Relaxed surfaces of TiTaLaO6 (Pna21)

Miller indices refer to the conventional cell with roughly a = 10.9 Å, b = 5.5 Å, c = 7.6 Å. A slab's termination, or an adsorbate's site, needn't be the most stable one. Unless it was free, the lattice is the bulk crystal's, which may come from another functional.

A (010) slab (8 La, 48 O, 8 Ta and 8 Ti atoms), relaxed in r2SCAN:
72
Lattice="7.5567 0 0 0 10.9735 0 0 0 26.3355" pbc="T T F"
O 7.453 5.277 7.907
O 3.878 5.225 7.954
O 1.894 7.313 8.256
O 7.286 2.179 8.392
O 4.061 2.167 8.458
Ti 0.065 6.847 8.859
Ta 3.7 6.848 8.88
O 5.659 7.126 8.972
Ti 3.797 3.742 9.166
Ta 0.001 3.82 9.167
La 1.908 10.269 9.175
O 1.906 3.903 9.302
La 5.672 0.758 9.432
O 0.212 8.794 9.668
O 3.575 8.816 9.672
O 5.673 4.082 9.814
O 0.255 5.891 10.37
O 3.482 5.991 10.483
O 0.287 0.332 10.58
O 3.484 0.349 10.571
O 5.649 9.73 11.007
O 0.256 3.155 11.168
O 3.522 3.201 11.177
Ti 3.884 9.388 11.539
La 5.681 5.771 11.596
Ta 7.469 9.349 11.553
O 5.674 1.51 11.656
O 1.891 9.394 11.768
La 1.884 4.881 11.991
Ti 0.048 1.581 12.05
Ta 3.717 1.587 12.11
O 4.227 7.82 12.457
O 7.115 7.75 12.47
O 1.869 1.404 12.692
O 4.004 10.656 13.037
O 7.322 10.618 13.053
O 7.322 5.131 13.282
O 4.004 5.169 13.298
O 1.869 6.89 13.644
O 4.227 2.333 13.879
O 7.115 2.264 13.865
Ta 3.717 7.074 14.226
Ti 0.048 7.068 14.285
La 1.884 10.368 14.345
O 1.891 3.907 14.568
La 5.681 0.285 14.739
O 5.674 6.996 14.679
Ti 3.884 3.901 14.797
Ta 7.469 3.862 14.782
O 0.256 8.642 15.168
O 3.522 8.688 15.159
O 5.649 4.243 15.329
O 0.287 5.819 15.756
O 3.484 5.836 15.765
O 3.482 0.504 15.853
O 0.255 0.404 15.965
O 5.673 9.569 16.522
O 0.212 3.307 16.667
O 3.575 3.33 16.664
La 5.672 6.244 16.903
O 1.906 9.39 17.034
La 1.908 4.782 17.16
Ti 3.797 9.229 17.17
Ta 0.001 9.307 17.168
O 5.659 1.64 17.364
Ti 0.065 1.36 17.476
Ta 3.7 1.361 17.455
O 4.061 7.654 17.877
O 7.286 7.666 17.944
O 1.894 1.826 18.079
O 3.878 10.711 18.381
O 7.453 10.764 18.428

A (010) slab with CO added as an adsorbate (1 C, 8 La, 49 O, 8 Ta and 8 Ti atoms), relaxed in r2SCAN with the first 36 atoms held:
74
Lattice="7.5567 0 0 0 10.9735 0 0 0 26.3355" pbc="T T F"
O 3.878 5.225 6.704
O 7.453 5.277 6.657
O 1.894 7.313 7.006
O 7.286 2.179 7.142
O 4.061 2.167 7.208
Ti 0.065 6.847 7.609
Ta 3.7 6.848 7.63
O 5.659 7.126 7.722
Ti 3.797 3.742 7.916
Ta 0.001 3.82 7.917
La 1.908 10.269 7.925
O 1.906 3.903 8.052
La 5.672 0.758 8.182
O 0.212 8.794 8.418
O 3.575 8.816 8.422
O 5.673 4.082 8.564
O 0.255 5.891 9.12
O 3.482 5.991 9.233
O 0.287 0.332 9.33
O 3.484 0.349 9.321
O 5.649 9.73 9.757
O 0.256 3.155 9.918
O 3.522 3.201 9.927
La 5.681 5.771 10.346
Ta 7.469 9.349 10.303
Ti 3.884 9.388 10.289
O 5.674 1.51 10.406
O 1.891 9.394 10.518
La 1.884 4.881 10.741
Ti 0.048 1.581 10.8
Ta 3.717 1.587 10.86
O 4.227 7.82 11.207
O 7.115 7.75 11.22
O 1.869 1.404 11.442
O 7.322 10.618 11.803
O 4.004 10.656 11.787
O 4.037 5.167 12.027
O 7.301 5.15 12.076
O 1.883 6.854 12.387
O 4.212 2.308 12.644
O 7.142 2.264 12.628
Ti 0.04 6.985 13
Ta 3.747 7.081 12.956
La 1.883 10.378 13.028
O 1.914 3.844 13.085
La 5.667 0.414 13.541
Ti 3.867 3.95 13.478
O 5.669 6.99 13.453
Ta 0.061 3.82 13.635
O 0.37 8.519 13.969
O 3.412 8.63 13.953
O 5.621 4.152 14.119
O 0.307 5.741 14.544
O 3.465 5.812 14.46
O 0.308 0.171 14.753
O 3.474 0.295 14.759
O 5.659 9.477 15.226
O 0.246 3.021 15.346
O 3.392 3.189 15.331
La 5.639 6.016 15.667
Ti 3.841 9.252 15.906
Ta 7.491 9.274 15.907
O 5.652 1.46 16.013
O 1.908 8.996 16.049
La 1.962 6.566 16.139
Ti 0.142 1.281 16.208
Ta 3.749 1.212 16.398
C 3.676 3.436 16.585
O 4.066 7.589 16.562
O 7.301 7.536 16.652
O 1.85 1.428 16.869
O 3.741 4.621 17.013
O 7.361 10.618 17.19
O 3.97 10.527 17.266

A (010) slab with CO added as an adsorbate (1 C, 8 La, 49 O, 8 Ta and 8 Ti atoms), relaxed in r2SCAN with the first 36 atoms held:
74
Lattice="7.5567 0 0 0 10.9735 0 0 0 26.3355" pbc="T T F"
O 3.878 5.225 6.704
O 7.453 5.277 6.657
O 1.894 7.313 7.006
O 7.286 2.179 7.142
O 4.061 2.167 7.208
Ti 0.065 6.847 7.609
Ta 3.7 6.848 7.63
O 5.659 7.126 7.722
Ti 3.797 3.742 7.916
Ta 0.001 3.82 7.917
La 1.908 10.269 7.925
O 1.906 3.903 8.052
La 5.672 0.758 8.182
O 0.212 8.794 8.418
O 3.575 8.816 8.422
O 5.673 4.082 8.564
O 0.255 5.891 9.12
O 3.482 5.991 9.233
O 0.287 0.332 9.33
O 3.484 0.349 9.321
O 5.649 9.73 9.757
O 0.256 3.155 9.918
O 3.522 3.201 9.927
La 5.681 5.771 10.346
Ta 7.469 9.349 10.303
Ti 3.884 9.388 10.289
O 5.674 1.51 10.406
O 1.891 9.394 10.518
La 1.884 4.881 10.741
Ti 0.048 1.581 10.8
Ta 3.717 1.587 10.86
O 4.227 7.82 11.207
O 7.115 7.75 11.22
O 1.869 1.404 11.442
O 7.322 10.618 11.803
O 4.004 10.656 11.787
O 7.284 5.123 12.007
O 4.026 5.181 12.055
O 1.855 6.853 12.382
O 7.136 2.269 12.628
O 4.2 2.293 12.656
Ta 3.711 6.986 12.936
Ti 7.551 7.089 13.016
La 1.892 10.363 13.03
O 1.878 3.846 13.106
O 5.674 6.995 13.448
La 5.711 0.408 13.524
Ta 7.494 3.924 13.48
Ti 3.717 3.821 13.692
O 0.339 8.6 13.944
O 3.379 8.544 13.989
O 5.694 4.134 14.166
O 0.297 5.81 14.448
O 3.462 5.749 14.533
O 3.48 0.258 14.664
O 0.292 0.216 14.858
O 5.64 9.492 15.232
O 3.471 3.055 15.324
O 0.387 3.15 15.373
La 5.669 6.039 15.674
Ti 3.809 9.205 15.919
Ta 7.462 9.36 15.913
O 1.856 9.006 16.049
O 5.624 1.492 16.063
La 1.815 6.6 16.115
Ta 3.722 1.266 16.193
Ti 0.152 1.264 16.483
C 0.05 3.403 16.622
O 3.993 7.537 16.619
O 7.247 7.599 16.602
O 1.918 1.47 16.952
O 7.47 4.588 17.014
O 3.916 10.551 17.149
O 7.347 10.612 17.318

A (010) slab (8 La, 48 O, 8 Ta and 8 Ti atoms), relaxed in r2SCAN with the first 36 atoms held:
72
Lattice="7.5567 0 0 0 10.9735 0 0 0 26.3355" pbc="T T F"
O 3.878 5.225 6.704
O 7.453 5.277 6.657
O 1.894 7.313 7.006
O 7.286 2.179 7.142
O 4.061 2.167 7.208
Ti 0.065 6.847 7.609
Ta 3.7 6.848 7.63
O 5.659 7.126 7.722
Ti 3.797 3.742 7.916
Ta 0.001 3.82 7.917
La 1.908 10.269 7.925
O 1.906 3.903 8.052
La 5.672 0.758 8.182
O 0.212 8.794 8.418
O 3.575 8.816 8.422
O 5.673 4.082 8.564
O 0.255 5.891 9.12
O 3.482 5.991 9.233
O 0.287 0.332 9.33
O 3.484 0.349 9.321
O 5.649 9.73 9.757
O 0.256 3.155 9.918
O 3.522 3.201 9.927
La 5.681 5.771 10.346
Ta 7.469 9.349 10.303
Ti 3.884 9.388 10.289
O 5.674 1.51 10.406
O 1.891 9.394 10.518
La 1.884 4.881 10.741
Ti 0.048 1.581 10.8
Ta 3.717 1.587 10.86
O 4.227 7.82 11.207
O 7.115 7.75 11.22
O 1.869 1.404 11.442
O 7.322 10.618 11.803
O 4.004 10.656 11.787
O 4.026 5.207 12.037
O 7.296 5.18 12.06
O 1.865 6.864 12.402
O 4.205 2.293 12.645
O 7.138 2.278 12.613
Ta 3.742 6.999 12.916
Ti 0.014 7.005 12.978
La 1.891 10.324 13.038
O 1.892 3.881 13.086
La 5.697 0.446 13.463
O 5.671 7.049 13.455
Ta 0.009 3.849 13.618
Ti 3.784 3.849 13.666
O 0.405 8.498 14.026
O 3.334 8.511 14.035
O 5.649 4.19 14.101
O 0.257 5.776 14.518
O 3.509 5.778 14.516
O 3.502 0.282 14.686
O 0.3 0.255 14.771
O 5.654 9.576 15.189
O 0.246 3.074 15.341
O 3.472 3.107 15.303
La 5.656 6.104 15.602
La 1.893 6.894 15.852
Ti 3.862 9.356 15.938
Ta 7.452 9.431 15.946
O 5.624 1.615 16.11
O 1.876 9.22 16.062
Ti 0.17 1.403 16.227
Ta 3.718 1.364 16.184
O 4.044 7.664 16.598
O 7.269 7.669 16.644
O 1.884 1.571 16.891
O 3.957 10.664 17.183
O 7.322 10.757 17.231

A (010) slab (8 La, 48 O, 8 Ta and 8 Ti atoms), relaxed in HSE06+D4 with the first 36 atoms held:
72
Lattice="7.5567 0 0 0 10.9735 0 0 0 26.3355" pbc="T T F"
O 3.878 5.225 6.704
O 7.453 5.277 6.657
O 1.894 7.313 7.006
O 7.286 2.179 7.142
O 4.061 2.167 7.208
Ti 0.065 6.847 7.609
Ta 3.7 6.848 7.63
O 5.659 7.126 7.722
Ti 3.797 3.742 7.916
Ta 0.001 3.82 7.917
La 1.908 10.269 7.925
O 1.906 3.903 8.052
La 5.672 0.758 8.182
O 0.212 8.794 8.418
O 3.575 8.816 8.422
O 5.673 4.082 8.564
O 0.255 5.891 9.12
O 3.482 5.991 9.233
O 0.287 0.332 9.33
O 3.484 0.349 9.321
O 5.649 9.73 9.757
O 0.256 3.155 9.918
O 3.522 3.201 9.927
La 5.681 5.771 10.346
Ta 7.469 9.349 10.303
Ti 3.884 9.388 10.289
O 5.674 1.51 10.406
O 1.891 9.394 10.518
La 1.884 4.881 10.741
Ti 0.048 1.581 10.8
Ta 3.717 1.587 10.86
O 4.227 7.82 11.207
O 7.115 7.75 11.22
O 1.869 1.404 11.442
O 7.322 10.618 11.803
O 4.004 10.656 11.787
O 4.019 5.207 12.013
O 7.301 5.185 12.034
O 1.863 6.845 12.396
O 4.205 2.303 12.627
O 7.139 2.284 12.585
Ta 3.739 6.989 12.891
Ti 0.011 6.995 12.952
La 1.891 10.32 13.006
O 1.89 3.891 13.07
La 5.695 0.454 13.435
O 5.669 7.037 13.425
Ta 0.005 3.852 13.587
Ti 3.786 3.853 13.639
O 0.407 8.482 13.98
O 3.33 8.504 13.996
O 5.645 4.2 14.054
O 0.244 5.774 14.483
O 3.515 5.77 14.486
O 3.497 0.279 14.62
O 0.3 0.244 14.71
O 5.653 9.578 15.132
O 0.225 3.065 15.298
O 3.486 3.105 15.255
La 5.653 6.109 15.553
La 1.887 6.912 15.779
Ti 3.859 9.349 15.869
Ta 7.449 9.43 15.879
O 5.62 1.579 16.001
O 1.874 9.219 15.991
Ta 3.719 1.351 16.113
Ti 0.175 1.389 16.153
O 4.036 7.674 16.524
O 7.27 7.674 16.577
O 1.879 1.558 16.795
O 3.949 10.656 17.103
O 7.327 10.763 17.153

A (010) slab with CO added as an adsorbate (1 C, 8 La, 49 O, 8 Ta and 8 Ti atoms), relaxed in HSE06+D4 with the first 36 atoms held:
74
Lattice="7.5567 0 0 0 10.9735 0 0 0 26.3355" pbc="T T F"
O 3.878 5.225 6.704
O 7.453 5.277 6.657
O 1.894 7.313 7.006
O 7.286 2.179 7.142
O 4.061 2.167 7.208
Ti 0.065 6.847 7.609
Ta 3.7 6.848 7.63
O 5.659 7.126 7.722
Ti 3.797 3.742 7.916
Ta 0.001 3.82 7.917
La 1.908 10.269 7.925
O 1.906 3.903 8.052
La 5.672 0.758 8.182
O 0.212 8.794 8.418
O 3.575 8.816 8.422
O 5.673 4.082 8.564
O 0.255 5.891 9.12
O 3.482 5.991 9.233
O 0.287 0.332 9.33
O 3.484 0.349 9.321
O 5.649 9.73 9.757
O 0.256 3.155 9.918
O 3.522 3.201 9.927
La 5.681 5.771 10.346
Ta 7.469 9.349 10.303
Ti 3.884 9.388 10.289
O 5.674 1.51 10.406
O 1.891 9.394 10.518
La 1.884 4.881 10.741
Ti 0.048 1.581 10.8
Ta 3.717 1.587 10.86
O 4.227 7.82 11.207
O 7.115 7.75 11.22
O 1.869 1.404 11.442
O 7.322 10.618 11.803
O 4.004 10.656 11.787
O 4.031 5.164 12.005
O 7.305 5.156 12.05
O 1.881 6.836 12.375
O 4.211 2.318 12.627
O 7.141 2.269 12.596
Ta 3.743 7.069 12.931
Ti 0.039 6.977 12.971
La 1.885 10.374 13
O 1.913 3.855 13.064
Ti 3.874 3.953 13.447
O 5.666 6.976 13.421
La 5.667 0.417 13.506
Ta 0.062 3.821 13.603
O 0.368 8.504 13.923
O 3.405 8.617 13.916
O 5.616 4.162 14.071
O 3.471 5.8 14.427
O 0.298 5.736 14.508
O 0.301 0.16 14.696
O 3.481 0.279 14.699
O 5.656 9.475 15.173
O 0.227 3.005 15.294
O 3.411 3.173 15.281
La 5.636 6.018 15.613
Ti 3.839 9.246 15.839
Ta 7.487 9.27 15.844
O 5.649 1.44 15.945
O 1.904 8.988 15.984
Ti 0.146 1.265 16.142
La 1.957 6.586 16.071
Ta 3.751 1.2 16.331
C 3.696 3.42 16.527
O 4.058 7.595 16.488
O 7.303 7.536 16.586
O 1.849 1.423 16.775
O 3.78 4.598 16.952
O 7.37 10.62 17.116
O 3.957 10.516 17.189
